Relaxed structures: amorphous Al52Hf27Sc16Si5 oxide

A learned potential made each cell by melting and quenching, and DFT then relaxed it at 0 K.

A cell of the glass, with its volume free (Al20Hf10O63Sc6Si2), relaxed in r2SCAN+rVV10:
101
Lattice="10.6517 0 0 0 10.6517 0 0 0 10.6517" pbc="T T T"
O 1.623 7.797 0.127
O 2.728 10.116 0.353
Al 9.312 2.324 0.549
O 7.52 2.605 0.567
O 5.97 5.64 0.584
O 0.232 2.971 0.783
O 4.992 3.004 0.755
Sc 4.864 8.991 0.771
O 10.591 9.504 0.8
Hf 3.012 6.421 0.929
O 9.418 6.885 0.982
Al 6.502 4.018 1.162
O 1.295 5.415 1.162
O 5.193 0.266 1.349
O 2.697 2.225 1.278
Sc 7.313 6.98 1.48
Al 1.64 9.163 1.6
Sc 7.03 0.763 1.828
O 9.338 1.079 1.785
O 7.804 9.502 1.982
O 7.802 5.04 2.116
Al 0.054 6.293 2.074
Al 9.538 10.008 2.084
O 3.263 8.288 2.158
Hf 0.889 1.997 2.434
O 3.907 5.273 2.444
O 5.657 7.879 2.385
Hf 4.038 3.175 2.554
O 0.663 7.867 2.75
O 1.42 10.647 2.832
O 6.116 3.41 2.924
O 10.142 2.96 3.488
O 2.13 3.137 3.484
Al 7.259 4.516 3.682
O 10.353 5.653 3.657
Al 4.495 8.44 3.652
O 6.706 0.354 3.825
Al 7.609 9.383 3.816
O 9.442 9.756 3.837
Al 4.447 5.714 4.037
O 8.228 7.582 3.986
O 4.279 1.908 4.175
O 3.848 9.968 4.27
Si 10.086 4.24 4.462
O 6.188 5.733 4.503
Al 2.122 10.394 4.474
Hf 10.272 7.953 4.588
Al 5.154 0.469 4.674
O 3.862 7.176 4.792
O 6.114 8.711 4.81
O 8.461 4.315 4.943
O 3.817 4.371 4.896
Al 2.862 2.701 5.028
Al 6.97 7.214 5.162
O 1.221 9.129 5.297
O 1.956 1.209 5.46
O 0.505 4.053 5.673
O 10.075 6.595 6.112
O 9.406 8.947 6.358
O 5.201 0.534 6.487
O 5.923 3.451 6.483
Al 4.377 4.295 6.555
Al 3.514 7.058 6.579
O 3.276 2.973 6.795
O 7.547 6.763 6.776
Sc 0.369 9.945 6.982
Hf 7.45 4.739 7.076
O 2.098 6.231 7.078
O 10.526 1.273 7.22
O 4.713 5.86 7.231
Al 5.93 1.907 7.331
Hf 0.424 5.267 7.322
Al 9.103 7.548 7.401
O 3.782 8.566 7.401
O 9.199 4.015 7.502
O 7.638 1.773 7.649
Hf 1.78 1.92 7.642
Al 4.995 9.812 7.65
Al 9.313 2.308 7.839
O 2.144 0.008 7.966
O 6.583 9.268 7.973
O 0.955 3.677 8.535
O 0.746 8.694 8.525
O 9.945 6.445 8.646
O 6.714 4.755 8.829
O 8.765 8.648 8.998
O 5.594 1.897 9.07
Hf 2.631 9.065 9.236
O 4.464 10.212 9.307
O 2.719 2.149 9.395
Sc 5.179 5.902 9.438
Si 7.298 9.24 9.408
Al 7.345 1.691 9.509
O 9.17 1.971 9.534
O 3.391 5.067 10.139
O 4.031 7.602 10.125
Hf 10.328 7.878 10.1
O 7.368 0.041 10.169
Sc 1.836 3.71 10.364
Hf 4.103 1.289 10.518
O 6.632 8.176 10.458

A cell of the glass, with its volume free (Al20Hf10O63Sc6Si2), relaxed in r2SCAN+rVV10:
101
Lattice="10.3233 0 0 0 10.3233 0 0 0 10.3233" pbc="T T T"
Al 7.963 2.029 0.042
O 8.371 8.267 0.041
O 4.982 2.238 0.149
O 0.881 6.371 0.077
Al 1.703 8.011 0.18
Al 3.26 5.457 0.393
O 1.031 9.826 0.358
O 3.427 7.271 0.456
O 7.241 6.01 0.695
O 4.854 4.841 0.756
O 7.166 3.378 0.934
O 7.748 0.729 1.209
O 9.774 4.407 1.151
O 5.672 8.133 1.306
O 2.155 4.428 1.385
O 4.055 10.013 1.466
O 9.24 6.712 1.908
Hf 7.533 7.976 1.882
Al 0.949 0.191 2.043
Hf 5.186 3.192 1.981
O 3.424 2.027 2.105
O 1.646 7.749 2.099
Hf 8.064 4.819 2.154
Sc 0.745 5.904 2.287
Hf 3.697 8.174 2.428
O 0.767 1.879 2.569
Si 7.293 0.87 2.75
O 5.733 1.353 2.901
Al 3.997 0.534 3.141
O 4.373 6.51 3.12
O 9.991 9.848 3.067
O 2.294 9.897 3.096
O 6.555 4.054 3.339
O 7.322 9.615 3.298
O 7.31 6.598 3.434
Hf 2.204 3.063 3.484
O 8.151 1.951 3.645
O 4.24 3.775 3.891
O 1.838 4.958 3.869
O 8.99 4.528 3.966
O 4.653 9.331 3.983
O 0.246 6.732 4.216
Sc 5.471 5.576 4.312
Hf 0.85 8.75 4.261
Sc 10.003 1.319 4.444
O 3.542 1.457 4.686
Al 8.756 6.174 4.657
O 2.638 7.641 4.803
Al 7.647 3.525 4.852
O 1.09 2.615 5.141
Al 1.683 6.108 5.162
O 8.746 7.92 5.249
O 1.071 0.091 5.339
Al 4.598 2.748 5.336
Hf 7.181 9.206 5.326
Al 4.108 8.442 5.389
O 8.573 0.28 5.659
O 6.285 2.64 5.734
O 7.176 5.28 5.652
O 5.699 7.739 5.816
Sc 2.2 1.434 6.33
O 4.565 5.586 6.291
O 8.71 3.139 6.401
O 9.459 5.899 6.362
O 0.56 8.247 6.429
O 6.137 0.017 6.635
O 3.431 3.166 6.615
O 1.956 5.675 6.84
O 3.498 9.366 6.76
Si 9.426 7.52 6.855
Sc 7.676 1.448 6.992
Hf 6.24 6.25 7.193
Al 8.99 4.55 7.443
Al 3.472 4.726 7.433
O 7.868 8.046 7.421
Al 1.833 9.03 7.475
Al 4.87 10.017 7.9
O 1.36 0.331 7.966
O 4.325 1.343 8.257
O 5.243 4.316 8.448
O 9.922 7.114 8.387
O 7.69 5.274 8.523
Al 1.219 6.141 8.474
O 8.973 0.106 8.616
O 0.039 4.556 8.604
O 1.948 7.817 8.709
O 7.1 2.144 8.813
Al 5.413 2.606 8.804
Al 7.874 9.114 8.92
O 5.47 6.786 9.031
O 2.644 4.95 9.1
O 6.144 9.355 9.051
Al 0.256 0.655 9.334
O 3.786 9.45 9.323
Al 6.126 5.271 9.839
O 1.827 1.932 9.931
O 9.706 2.123 10.019
Al 4.97 8.242 9.989
Sc 9.113 6.36 10.079
Hf 0.825 3.63 10.247
Hf 3.51 0.903 10.293

A cell of the glass, with its volume free (Al20Hf11O65Sc6Si2), relaxed in r2SCAN+rVV10:
104
Lattice="10.5379 0 0 0 10.5379 0 0 0 10.5379" pbc="T T T"
O 3.228 6.295 0.08
O 3.544 1.182 0.171
Sc 7.706 5.632 0.198
Hf 8.04 10.046 0.248
O 5.113 4.026 0.341
O 9.786 6.411 0.254
O 6.782 8.374 0.522
O 0.452 0.7 0.594
Al 3.761 2.93 0.716
Hf 6.646 2.6 0.778
O 2.799 8.652 0.845
O 6.131 0.381 0.905
Hf 2.263 10.52 1.215
O 8.421 1.287 1.346
O 2.281 3.81 1.364
Al 3.076 7.169 1.713
O 1.374 6.421 1.813
O 9.091 9.171 1.883
O 10.377 2.76 2.1
Hf 9.716 7.177 2.135
O 4.895 2.437 2.17
O 7.74 6.653 2.204
O 4.757 6.94 2.241
Al 6.344 7.792 2.214
O 7.466 3.974 2.325
Sc 9.928 0.363 2.501
Si 1.435 2.984 2.46
Al 5.645 0.197 2.611
O 2.166 1.579 2.664
O 3.904 10.393 2.703
O 1.151 9.854 2.832
Al 9.103 3.694 2.922
O 9.815 5.296 2.991
O 6.299 9.226 3.297
O 2.758 7.653 3.493
Al 5.313 2.755 3.847
O 6.481 1.348 3.852
O 1.38 3.663 3.926
Sc 1.39 5.759 3.881
O 0.144 7.513 3.86
Al 4.337 6.769 4.042
Al 1.442 8.677 4.044
Al 3.191 0.622 4.106
Sc 7.566 5.478 4.091
O 6.15 6.942 4.29
O 9.429 0.576 4.477
O 3.362 5.372 4.507
O 8.68 3.477 4.581
O 5.835 4.205 4.694
O 3.842 2.167 4.79
Al 7.777 1.017 5.101
O 1.809 0.871 5.221
Al 1.828 2.682 5.342
O 8.773 6.63 5.278
Hf 5.901 8.711 5.434
O 4.441 10.29 5.364
O 0.717 9.119 5.576
O 4.163 7.545 5.685
Al 0.162 0.341 5.828
O 1.278 6.384 5.812
Al 10.358 7.493 5.767
O 7.24 10.161 6.1
O 0.227 2.466 6.21
Al 9.068 3.334 6.292
Si 5.934 3.931 6.339
Al 4.518 1.206 6.369
O 5.781 2.351 6.47
O 2.451 3.79 6.519
Hf 3.125 5.909 6.535
O 8.245 1.813 6.648
O 7.42 4.462 6.656
O 6.615 7.677 7.051
O 4.851 4.765 7.235
Sc 8.26 6.259 7.19
O 9.8 4.553 7.378
O 9.852 7.488 7.434
O 9.97 10.447 7.387
Al 8.214 0.364 7.714
Hf 0.971 3.679 7.939
O 4.075 0.894 8.028
O 4.066 7.054 8.254
O 2.181 5.331 8.443
O 1.034 1.757 8.698
O 6.997 10.006 8.858
Hf 6.124 7.904 8.987
Al 0.129 0.116 9.09
Al 2.752 1.423 9.076
O 8.108 6.969 9.135
Al 9.816 7.618 9.187
O 8.963 1.023 9.335
Hf 4.275 5.028 9.291
O 1.942 10.112 9.303
O 3.177 3.218 9.436
O 1.054 7.408 9.421
Hf 2.876 8.281 9.397
Al 5.381 0.413 9.496
O 6.139 1.985 9.528
O 4.659 9.294 9.476
O 5.975 6.036 9.744
O 9.673 9.242 9.781
O 0.318 3.99 9.901
O 8.144 3.726 10.402
Hf 1.234 5.64 10.436
Sc 9.73 2.428 10.514

A cell of the glass, with its volume free (Al20Hf10O63Sc6Si2), relaxed in r2SCAN+rVV10:
101
Lattice="10.5161 0 0 0 10.5161 0 0 0 10.5161" pbc="T T T"
O 9.406 7.957 0.078
O 3.249 1.879 0.26
O 3.798 6.976 0.331
O 8.086 2.571 0.598
O 2.414 4.609 0.677
Al 0.523 7.844 0.699
O 3.519 9.374 0.721
O 5.861 1.528 0.752
O 6.991 9.608 0.842
O 0.409 1.02 0.914
O 0.061 3.612 1.115
O 0.593 6.193 1.195
Sc 1.864 2.716 1.444
O 5.117 4.24 1.379
Sc 4.259 0.543 1.503
Al 6.483 3.058 1.485
O 7.549 6.966 1.731
Al 3.801 7.948 1.748
Al 9.157 3.129 2.119
O 7.799 4.343 2.09
O 0.95 8.811 2.082
Al 0.975 0.012 2.217
Al 6.881 8.614 2.175
Al 1.864 5.558 2.3
O 2.461 1.013 2.569
O 5.255 8.169 2.631
O 2.836 6.964 2.815
Si 7.62 5.742 2.875
O 8.4 1.793 3.184
O 5.999 2.757 3.196
O 2.465 4.013 3.187
O 4.962 0.29 3.473
O 10.232 3.381 3.584
Sc 4.644 4.08 3.666
O 8.937 5.996 3.715
O 6.276 5.669 3.764
O 7.136 9.445 3.753
O 0.461 0.32 3.882
O 1.023 5.87 3.971
Hf 6.658 1.176 4.225
O 3.035 9.288 4.32
Hf 1.614 7.782 4.419
Al 1.082 4.145 4.525
Hf 5.041 8.961 4.56
Hf 2.54 0.88 4.68
Hf 9.849 1.733 4.716
O 3.946 2.313 4.904
O 10.225 8.121 4.92
O 4.688 7.164 5.328
Sc 8.503 9.099 5.268
O 8.287 0.591 5.39
O 1.239 2.486 5.358
O 5.037 4.67 5.629
Al 6.347 6.057 5.607
Hf 9.431 6.275 5.604
O 7.586 7.403 5.632
O 6.594 2.311 6.032
O 0.14 4.745 6.033
O 7.83 5.007 6.081
O 1.746 0.021 6.24
O 5.562 9.984 6.218
O 2.019 7.073 6.301
O 9.39 2.542 6.616
Sc 4.589 2.946 6.637
Al 7.822 3.431 6.724
O 2.659 4.231 6.682
Hf 3.715 5.966 6.698
O 8.535 9.549 7.227
Hf 0.79 3.436 7.445
O 5.76 6.248 7.409
Sc 7.711 0.813 7.522
O 10.209 7.25 7.561
O 4.268 1.316 7.782
Al 1.9 0.18 7.922
Al 4.909 10.097 7.931
Al 1.334 6.746 8.149
O 1.904 1.944 8.378
O 7.455 3.102 8.388
O 3.17 6.562 8.529
O 3.193 9.658 8.467
Si 6.174 7.136 8.694
Hf 9.539 8.758 8.694
O 6.301 0.259 8.798
O 4.259 3.786 8.808
O 0.884 5.075 8.77
O 5.144 8.38 8.82
O 0.419 10.323 8.795
O 7.724 7.587 8.882
Al 3.526 2.213 9.107
O 10.112 2.785 9.162
O 8.65 0.431 9.53
O 1.386 7.915 9.625
Al 3.349 8.239 9.584
Al 8.542 3.49 9.672
Al 10.255 1.115 9.808
O 6.192 6.091 9.987
O 8.979 5.176 10.105
Hf 4.248 5.094 10.345
Al 7.06 0.503 10.394
Al 0.298 4.933 10.478
Al 8.051 6.686 10.469

A cell of the glass, with its volume free (Al20Hf10O63Sc6Si2), relaxed in r2SCAN+rVV10:
101
Lattice="10.5163 0 0 0 10.5163 0 0 0 10.5163" pbc="T T T"
O 2.175 4.227 0.28
O 0.541 1.804 0.407
O 8.137 7.057 0.442
O 0.184 8.657 0.41
O 10.254 5.513 0.556
O 8.098 1.521 0.696
Hf 6.384 2.365 0.687
O 7.804 4.235 0.733
Al 2.012 2.583 0.94
O 5.516 0.361 1.019
Hf 8.87 8.897 1.265
Al 9.638 1.581 1.395
O 4.911 3.79 1.432
Sc 1.246 6.759 1.515
Hf 8.688 5.71 1.908
O 3.028 6.123 2.164
O 9.662 0.007 2.269
O 7.085 8.779 2.426
O 6.576 5.97 2.488
Al 5.771 10.012 2.531
O 2.389 2.736 2.659
O 9.554 7.476 2.73
O 10.095 2.464 2.825
O 6.815 2.837 2.848
Al 5.86 4.388 2.751
O 4.64 8.62 2.773
O 1.485 8.241 2.941
O 3.135 0.153 3.043
O 0.712 5.194 3.111
Al 6.011 7.5 3.126
Al 3.011 8.951 3.409
Hf 2.742 4.805 3.522
O 6.353 0.471 3.811
Si 2.672 1.507 3.773
O 8.59 4.92 3.797
Al 10.09 0.679 3.858
Al 0.099 8.135 4.047
Si 7.171 1.8 4.091
O 4.812 4.479 4.151
Hf 10.319 3.81 4.274
O 1.208 1.178 4.465
O 8.71 1.545 4.635
O 3.8 2.128 4.685
O 5.724 7.2 4.823
O 10.23 9.683 4.822
O 3.103 6.08 5.102
O 2.786 8.633 5.147
O 1.598 3.874 5.189
O 6.708 2.557 5.437
Al 7.974 5.25 5.45
Al 4.851 5.775 5.606
O 0.421 7.249 5.574
Al 4.962 2.967 5.655
O 8.053 6.961 5.849
O 9.199 4.065 6.01
O 6.41 4.925 6.115
Al 2.099 7.098 6.156
Sc 0.937 0.054 6.37
O 5.381 9.368 6.435
Al 6.422 7.792 6.453
Al 3.63 9.306 6.503
O 4.141 4.258 6.617
O 2.901 0.341 6.675
Al 2.386 4.182 6.717
O 10.444 1.722 6.769
Hf 8.45 2.295 6.928
O 7.541 0.43 7.118
O 5.016 1.894 7.081
Sc 9.506 7.524 7.076
O 5.019 6.817 7.223
Al 5.825 0.356 7.263
O 1.854 5.723 7.397
O 2.609 8.238 7.606
O 7.593 8.412 7.82
O 10.199 9.308 7.863
O 2.073 3.113 8.093
Sc 5.794 4.647 8.112
O 7.692 3.631 8.22
Sc 3.489 1.477 8.416
Al 8.529 10.037 8.384
O 9.919 6.324 8.561
O 5.024 0.123 8.81
O 1.604 0.366 8.753
O 9.085 1.209 8.779
Hf 0.383 1.952 8.833
O 7.005 6.069 8.897
O 10.204 3.806 9.045
Sc 3.963 7.174 9.058
Hf 1.155 5.208 9.27
O 4.153 5.26 9.346
Hf 1.399 8.944 9.411
Hf 8.587 4.984 9.508
Al 7.192 7.765 9.543
O 5.5 3.097 9.567
O 1.948 6.946 9.951
O 5.523 8.172 9.973
O 8.05 9.405 10.004
O 3.167 9.201 10.252
Al 4.817 9.777 10.294
O 3.321 2.078 10.408
Al 4.005 3.854 10.407

A cell of the glass, with its volume free (Al19Hf11O63Sc7Si), relaxed in r2SCAN+rVV10:
101
Lattice="10.4936 0 0 0 10.4936 0 0 0 10.4936" pbc="T T T"
Al 3.155 3.874 0.032
O 1.409 3.572 0.144
O 4.316 8.395 0.131
O 6.71 9.228 0.106
O 2.142 0.069 0.215
Hf 9.948 4.365 0.151
O 7.736 4.626 0.276
O 1.535 7.341 0.317
O 5.275 0.732 0.401
O 9.288 6.42 0.47
Al 7.187 0.448 0.554
O 6.317 6.585 0.687
Al 6.352 3.509 0.761
O 4.631 4.022 0.948
O 0.141 1.489 0.994
Sc 0.359 9.939 1.147
O 7.314 2.092 1.441
Al 5.887 8.208 1.367
O 8.633 10.293 1.439
Al 7.871 6.239 1.568
O 3.458 6.341 1.631
Sc 3.754 0.126 1.664
O 10.371 4.24 2.082
Al 1.985 7.23 2.086
O 7.638 7.945 2.264
Al 4.756 5.188 2.387
O 2.015 9.004 2.383
O 2.525 1.839 2.461
O 6.359 4.185 2.567
O 5.063 9.176 2.622
Si 8.523 9.272 2.7
Hf 0.57 2.321 2.875
O 10.112 8.952 2.925
Al 7.523 2.927 2.987
O 4.932 1.311 3.065
O 8.346 5.507 3.052
O 1.234 6.356 3.449
O 5.472 6.568 3.38
O 3.76 4.218 3.581
Al 3.698 2.412 3.658
O 9.142 2.916 3.736
O 7.699 10.064 3.814
Al 6.293 0.599 3.951
Al 1.255 9.511 3.958
O 0.619 0.697 4.132
Hf 10.021 5.075 4.071
O 1.176 3.719 4.256
O 6.977 2.129 4.493
Hf 4.738 8.409 4.542
Hf 7.005 5.93 4.643
O 2.965 9.544 4.732
Hf 2.475 5.276 4.76
O 8.92 6.871 5.003
O 5.534 10.241 5.218
O 3.369 7 5.329
O 3.348 2.043 5.377
Al 8.341 2.696 5.499
O 0.576 8.912 5.524
O 5.933 4.614 5.599
O 8.76 4.454 5.678
O 6.211 7.426 5.695
O 0.802 5.416 6.098
O 9.808 2.133 6.282
Sc 0.346 0.466 6.374
Hf 4.168 0.324 6.531
Hf 9.588 7.879 6.516
O 3.395 4.76 6.614
Sc 2.346 8.504 6.666
O 4.33 8.79 6.726
Al 3.095 3.034 6.832
O 2.254 0.041 7.132
O 7.36 2.667 7.099
Al 5.917 3.697 7.071
Sc 4.864 6.745 7.104
O 9.123 9.731 7.128
Sc 10.244 3.861 7.227
O 4.656 2.428 7.48
O 1.609 3.139 7.749
O 0.742 7.586 7.715
Sc 2.009 5.604 7.945
O 6.051 5.13 8.132
O 8.704 7.025 8.257
O 3.146 7.269 8.291
O 5.036 0.094 8.417
O 0.149 0.854 8.488
O 5.943 7.683 8.581
Al 7.802 2.388 8.771
Al 9.277 10.32 8.778
O 9.293 3.245 9.04
O 0.283 5.327 9.012
Al 4.928 1.617 9.343
Hf 7.125 6.27 9.283
O 7.942 0.762 9.4
Al 5.385 9.155 9.403
O 6.267 2.794 9.562
O 3.207 5.309 9.589
Hf 10.415 7.321 9.556
O 3.375 2.314 9.719
Hf 1.409 1.671 9.794
O 9.948 9.202 9.941
Al 3.285 6.982 10.231
